Relaxed surfaces of Sr2AlRhO6 (Fm-3m)

Miller indices refer to the conventional cell with roughly a = 7.7 Å. A slab's termination, or an adsorbate's site, needn't be the most stable one. Unless it was free, the lattice is the bulk crystal's, which may come from another functional.

A (100) slab (6 Al, 36 O, 6 Rh and 12 Sr atoms), relaxed in r2SCAN with the first 20 atoms held:
60
Lattice="5.4324 0 0 0 10.8767 0 0 0 25.0393" pbc="T T F"
O 1.336 1.333 11.543
O 4.096 1.333 11.543
Rh 2.716 2.713 11.544
O 1.336 4.094 11.545
O 4.096 4.094 11.545
Al 0 5.432 11.544
O 1.336 6.771 11.543
O 4.096 6.771 11.543
Rh 2.716 8.152 11.544
O 1.336 9.532 11.545
O 4.096 9.532 11.545
Al 0 10.871 11.544
O 0 5.429 13.435
O 0 10.867 13.435
Sr 0 2.709 13.466
O 2.716 2.711 13.496
Sr 2.716 5.431 13.465
Sr 0 8.148 13.466
O 2.716 8.149 13.496
Sr 2.716 10.869 13.465
Rh 0 0.007 7.719
O 1.378 1.388 7.681
O 4.054 1.388 7.681
O 1.379 4.064 7.677
O 4.053 4.064 7.677
Rh 0 5.445 7.719
O 1.378 6.827 7.681
O 4.054 6.827 7.681
O 1.379 9.502 7.677
O 4.053 9.502 7.677
Al 2.716 2.728 7.802
Al 2.716 8.166 7.802
Sr 0 2.723 9.549
Sr 2.716 5.437 9.547
Sr 0 8.162 9.549
Sr 2.716 10.876 9.547
O 0 0.003 9.605
O 2.716 2.717 9.598
O 0 5.441 9.605
O 2.716 8.156 9.598
O 1.38 1.366 15.396
O 4.053 1.366 15.396
O 1.378 4.046 15.396
O 4.054 4.046 15.396
Rh 0 5.424 15.397
O 1.38 6.805 15.396
O 4.053 6.805 15.396
O 1.378 9.485 15.396
O 4.054 9.485 15.396
Rh 0 10.862 15.397
Al 2.716 2.706 15.46
Al 2.716 8.145 15.46
Sr 0 2.705 17.148
Sr 0 8.144 17.148
Sr 2.716 5.428 17.15
Sr 2.716 10.866 17.15
O 2.716 2.709 17.329
O 2.716 8.147 17.329
O 0 5.429 17.36
O 0 10.868 17.36

A (110) slab (8 Al, 48 O, 8 Rh and 16 Sr atoms), relaxed in r2SCAN:
80
Lattice="9.4092 0 0 3.1364 8.8856 0 0 0 26.3084" pbc="T T F"
O 8.566 1.124 7.754
O 7.116 3.318 7.754
O 5.43 5.567 7.754
O 3.98 7.761 7.754
O 1.695 1.277 8.84
O 4.578 3.165 8.84
O 7.968 5.72 8.84
O 10.851 7.608 8.84
Rh 0 0 8.866
Rh 6.273 4.443 8.866
Sr 6.382 1.205 9.119
Sr 9.3 3.238 9.119
Sr 3.245 5.647 9.119
Sr 6.164 7.681 9.119
Al 3.136 2.221 9.351
Al 9.409 6.664 9.351
O 3.907 1.02 10.319
O 2.366 3.423 10.319
O 10.179 5.463 10.319
O 8.639 7.866 10.319
O 8.593 1.108 10.416
O 7.089 3.335 10.416
O 5.456 5.55 10.416
O 3.953 7.778 10.416
Rh 4.705 0 11.8
Sr 1.51 1.064 11.819
O 6.26 1.173 11.774
Al 7.841 2.221 11.777
O 9.422 3.27 11.774
Sr 4.763 3.379 11.819
Rh 1.568 4.443 11.8
Sr 7.783 5.507 11.819
O 3.124 5.616 11.774
Al 4.705 6.664 11.777
O 6.285 7.713 11.774
Sr 11.036 7.822 11.819
O 8.577 1.107 13.12
O 7.105 3.336 13.12
O 5.44 5.549 13.12
O 3.969 7.779 13.12
O 3.872 1.107 13.188
O 2.401 3.336 13.188
O 10.145 5.549 13.188
O 8.673 7.779 13.188
Rh 0 0 14.508
Sr 6.214 1.064 14.49
O 1.556 1.173 14.534
Al 3.136 2.221 14.531
O 4.717 3.27 14.534
Sr 9.468 3.379 14.49
Rh 6.273 4.443 14.508
Sr 3.078 5.507 14.49
O 7.829 5.616 14.534
Al 9.409 6.664 14.531
O 10.99 7.713 14.534
Sr 6.331 7.822 14.49
O 3.888 1.108 15.892
O 2.385 3.335 15.892
O 10.161 5.55 15.892
O 8.658 7.778 15.892
O 8.611 1.02 15.989
O 7.071 3.423 15.989
O 5.475 5.463 15.989
O 3.934 7.866 15.989
Al 7.841 2.221 16.957
Al 4.705 6.664 16.957
Sr 1.677 1.205 17.189
Sr 4.596 3.238 17.189
Sr 7.95 5.647 17.189
Sr 10.869 7.681 17.189
Rh 4.705 0 17.443
Rh 1.568 4.443 17.443
O 6.399 1.277 17.468
O 9.283 3.165 17.468
O 3.263 5.72 17.468
O 6.146 7.608 17.468
O 3.861 1.124 18.555
O 2.411 3.318 18.555
O 10.134 5.567 18.555
O 8.684 7.761 18.555

A (210) slab (12 Al, 72 O, 12 Rh and 24 Sr atoms), relaxed in r2SCAN with the first 60 atoms held:
120
Lattice="9.4229 0 0 3.1319 14.0275 0 0 0 26.6087" pbc="T T F"
O 4.684 2.093 11.136
Sr 7.848 5.611 11.15
O 10.961 9.107 11.136
Sr 4.702 12.625 11.15
Sr 9.418 2.105 11.15
O 3.16 5.623 11.164
Sr 6.273 9.119 11.15
O 9.437 12.637 11.164
O 7.075 1.025 12.009
O 2.364 1.058 11.982
Rh 6.277 2.806 12.009
O 5.479 4.587 12.009
O 10.191 4.554 12.036
Al 4.705 6.313 12.009
O 3.93 8.039 12.009
O 8.641 8.072 11.982
Rh 3.132 9.82 12.009
O 7.045 11.567 12.036
O 11.757 11.601 12.009
Al 10.982 13.327 12.009
Sr 4.707 0.001 12.869
Sr 3.137 3.507 12.868
O 7.871 3.519 12.882
O 6.25 7.003 12.854
Sr 10.984 7.015 12.869
O 4.725 10.533 12.882
Sr 9.414 10.521 12.868
O 12.527 14.017 12.854
Rh 1.566 0.702 13.727
O 0.768 2.484 13.727
Al 9.416 4.209 13.727
O 8.641 5.935 13.728
O 3.93 5.968 13.7
Rh 7.843 7.716 13.727
O 7.045 9.497 13.727
Al 6.271 11.223 13.727
O 5.496 12.948 13.728
O 10.207 12.982 13.7
O 5.479 2.45 13.755
O 2.334 9.464 13.755
O 3.16 1.415 14.6
Sr 7.848 1.404 14.586
O 1.538 4.899 14.572
Sr 6.273 4.911 14.587
Sr 4.702 8.417 14.586
O 9.437 8.429 14.6
Sr 3.127 11.925 14.587
O 7.816 11.913 14.572
O 5.479 0.38 15.445
Al 4.705 2.105 15.445
O 3.93 3.831 15.446
O 8.641 3.865 15.418
Rh 3.132 5.612 15.445
O 2.334 7.394 15.445
Al 10.982 9.119 15.445
O 10.207 10.845 15.446
O 5.496 10.878 15.418
Rh 9.409 12.626 15.445
O 0.768 0.346 15.473
O 7.045 7.36 15.473
O 4.861 6.382 7.65
O 11.139 13.395 7.65
O 8.419 1.858 8.463
O 7 5.034 8.465
Rh 6.277 7.011 8.53
O 5.274 8.872 8.463
O 3.854 12.048 8.465
Rh 3.131 14.024 8.53
O 2.407 5.292 8.665
O 8.685 12.306 8.665
Al 7.986 3.568 8.817
Al 4.841 10.582 8.817
O 1.597 0.713 9.358
O 7.875 7.727 9.358
Sr 6.356 0.623 9.481
Sr 4.69 4.317 9.488
Sr 3.211 7.636 9.481
Sr 10.967 11.331 9.488
O 9.379 4.191 9.589
O 6.233 11.205 9.589
O 2.497 3.116 10.242
O 6.929 3.098 10.183
Rh 1.584 4.928 10.216
O 10.264 6.805 10.24
O 3.783 10.112 10.183
O 8.774 10.13 10.242
Rh 7.862 11.941 10.216
O 7.118 13.819 10.24
O 5.508 6.673 10.253
O 11.785 13.687 10.253
Al 3.024 1.36 10.397
Al 9.301 8.373 10.397
O 6.3 2.822 16.256
Sr 1.576 2.867 16.29
Sr 9.47 6.292 16.289
O 3.155 9.836 16.256
Sr 7.853 9.88 16.29
Sr 6.325 13.305 16.289
O 4.682 6.31 16.442
O 10.96 13.323 16.442
Al 6.198 6.985 16.931
Al 12.475 13.999 16.931
O 3.963 1.771 17.168
O 2.422 5.292 17.178
O 10.241 8.785 17.168
O 8.699 12.305 17.178
O 8.772 1.592 17.412
Rh 7.885 3.534 17.358
O 7.024 5.476 17.41
O 5.626 8.606 17.412
Rh 4.74 10.548 17.358
O 3.878 12.49 17.41
Sr 6.207 0.828 17.818
Sr 4.748 4.073 17.818
Sr 3.062 7.842 17.818
Sr 11.026 11.087 17.818
O 9.403 4.215 17.999
O 6.258 11.229 17.999
O 6.81 3.047 18.803
O 3.665 10.061 18.803

A (111) slab (8 Al, 48 O, 8 Rh and 16 Sr atoms), relaxed in r2SCAN:
80
Lattice="5.4324 0 0 0 9.4092 0 0 0 33.1712" pbc="T T F"
Al 0.125 6.354 8.273
O 1.723 5.872 8.41
O 5.233 7.99 8.436
O 2.593 3.309 8.695
O 1.298 0.802 8.841
O 4.395 5.271 8.769
Sr 2.728 8.164 8.845
O 4.026 0.941 8.943
Sr 5.396 2.993 8.882
Rh 2.746 4.716 9.806
Rh 5.402 0.074 9.859
O 1.166 4.063 10.86
O 1.359 8.471 10.947
Sr 2.683 1.583 11.03
O 2.825 6.284 10.978
O 4.042 8.606 10.994
O 0.08 1.562 11.112
O 3.926 3.763 11.069
Sr 5.417 6.289 11.248
Al 5.419 3.162 12.114
Al 2.703 7.847 12.096
O 2.655 0.014 13.152
Sr 5.428 0.008 13.223
O 1.405 2.493 13.184
Sr 2.709 4.707 13.228
O 5.365 4.696 13.197
O 1.415 7.028 13.229
O 4.07 7.137 13.233
O 4.163 2.327 13.274
Rh 2.712 1.582 14.335
Rh 5.421 6.275 14.377
O 1.271 0.817 15.413
Sr 2.705 7.846 15.433
O 4.031 0.695 15.469
O 2.754 3.145 15.508
Sr 5.427 3.142 15.454
O 1.333 5.408 15.488
O 4.001 5.512 15.46
O 0.045 7.856 15.5
Al 5.422 0.014 16.554
Al 2.711 4.704 16.577
O 5.379 1.573 17.623
O 2.656 6.271 17.631
O 1.368 8.719 17.643
Sr 2.706 1.576 17.677
O 1.43 3.901 17.719
O 4.103 4.023 17.662
Sr 5.428 6.281 17.698
O 4.132 8.616 17.671
Rh 5.421 3.136 18.797
Rh 2.712 7.853 18.754
O 2.768 0.022 19.934
Sr 5.425 0.011 19.903
O 1.296 2.225 19.947
O 3.97 2.391 19.857
Sr 2.706 4.71 19.908
O 4.063 6.99 19.899
O 1.286 7.099 19.902
O 0.046 4.704 19.979
Al 2.714 1.556 21.017
Al 5.43 6.28 21.035
Sr 2.716 7.838 21.883
O 2.622 3.156 22.019
O 4.208 0.955 22.062
Sr 0.018 3.135 22.102
O 4.091 5.521 22.137
O 1.342 5.656 22.185
O 5.309 7.844 22.153
O 1.535 0.655 22.271
Rh 5.387 0.002 23.325
Rh 2.731 4.644 23.272
Sr 2.738 1.725 24.249
O 4.107 3.777 24.188
O 1.402 3.916 24.29
Sr 5.405 5.963 24.286
O 0.107 1.409 24.436
O 3.738 8.856 24.362
O 2.9 6.137 24.695
O 0.978 8.255 24.722
Al 2.576 7.773 24.858

A (100) slab (12 Al, 72 O, 12 Rh and 24 Sr atoms), relaxed in r2SCAN:
120
Lattice="5.4324 0 0 0 21.7534 0 0 0 26.9906" pbc="T T F"
O 0 5.215 7.67
O 0 21.738 7.738
O 2.716 2.759 7.775
O 2.716 19.329 7.755
Sr 2.716 0.044 7.942
Sr 2.716 5.282 7.879
Sr 0 19.159 7.894
Sr 0 2.691 7.958
O 1.455 6.872 9.421
O 3.978 6.872 9.421
Rh 0 5.545 9.537
O 1.384 12.253 9.533
O 4.048 12.253 9.533
O 1.309 17.643 9.479
O 4.123 17.643 9.479
Al 2.716 18.928 9.53
Al 2.716 2.741 9.644
O 1.376 1.39 9.677
O 4.056 1.39 9.677
O 1.367 4.114 9.721
O 4.065 4.114 9.721
O 1.373 9.519 9.705
O 4.06 9.519 9.705
Rh 0 10.917 9.667
O 1.393 14.871 9.668
O 4.039 14.871 9.668
Rh 0 16.21 9.67
Rh 0 21.749 9.702
Al 2.716 8.23 9.778
Al 2.716 13.543 9.764
O 1.362 20.368 9.752
O 4.07 20.368 9.752
O 0 5.657 11.534
Sr 0 8.198 11.503
Sr 2.716 10.866 11.53
Sr 2.716 16.285 11.518
O 0 16.383 11.543
O 2.716 18.852 11.474
Sr 2.716 0.015 11.622
Sr 0 2.748 11.603
O 2.716 2.69 11.57
Sr 2.716 5.434 11.575
O 2.716 8.036 11.552
O 0 11.03 11.552
O 2.716 13.446 11.55
Sr 0 13.593 11.552
Sr 0 19.004 11.589
O 0 0.096 11.653
O 1.317 4.156 13.449
O 4.115 4.156 13.449
Al 0 5.498 13.404
O 1.322 9.556 13.402
O 4.111 9.556 13.402
O 1.332 14.947 13.394
O 4.1 14.947 13.394
O 1.346 20.378 13.407
O 4.087 20.378 13.407
Rh 2.716 2.767 13.536
Rh 2.716 8.175 13.5
Al 0 10.87 13.495
Rh 2.716 13.565 13.489
O 1.317 17.585 13.542
O 4.115 17.585 13.542
Rh 2.716 18.973 13.455
Al 0 21.747 13.496
O 1.346 1.363 13.585
O 4.087 1.363 13.585
O 1.332 6.793 13.596
O 4.1 6.793 13.596
O 1.322 12.184 13.588
O 4.111 12.184 13.588
Al 0 16.242 13.586
O 0 21.644 15.339
Sr 0 2.737 15.402
O 0 5.358 15.448
Sr 0 8.146 15.438
O 2.716 8.293 15.439
O 0 10.709 15.438
O 2.716 13.704 15.438
Sr 2.716 16.306 15.415
Sr 0 18.993 15.388
O 2.716 19.051 15.421
Sr 2.716 21.726 15.37
O 2.716 2.888 15.517
Sr 2.716 5.455 15.472
Sr 2.716 10.873 15.459
Sr 0 13.542 15.486
O 0 16.083 15.456
O 1.362 1.373 17.239
O 4.07 1.373 17.239
Al 2.716 8.196 17.226
Al 2.716 13.51 17.211
Rh 0 5.53 17.321
O 1.393 6.869 17.323
O 4.039 6.869 17.323
Rh 0 10.823 17.322
O 1.373 12.221 17.284
O 4.06 12.221 17.284
O 1.367 17.625 17.269
O 4.065 17.625 17.269
Al 2.716 18.999 17.347
O 1.376 20.35 17.315
O 4.056 20.35 17.315
Rh 0 21.745 17.29
Al 2.716 2.812 17.462
O 1.31 4.097 17.512
O 4.123 4.097 17.512
O 1.384 9.487 17.457
O 4.048 9.487 17.457
Rh 0 16.194 17.453
O 1.455 14.868 17.569
O 3.978 14.868 17.569
Sr 0 19.048 19.033
Sr 2.716 21.695 19.05
Sr 0 2.581 19.098
Sr 2.716 16.457 19.112
O 2.716 2.411 19.238
O 2.716 18.98 19.217
O 0 0.001 19.254
O 0 16.525 19.32
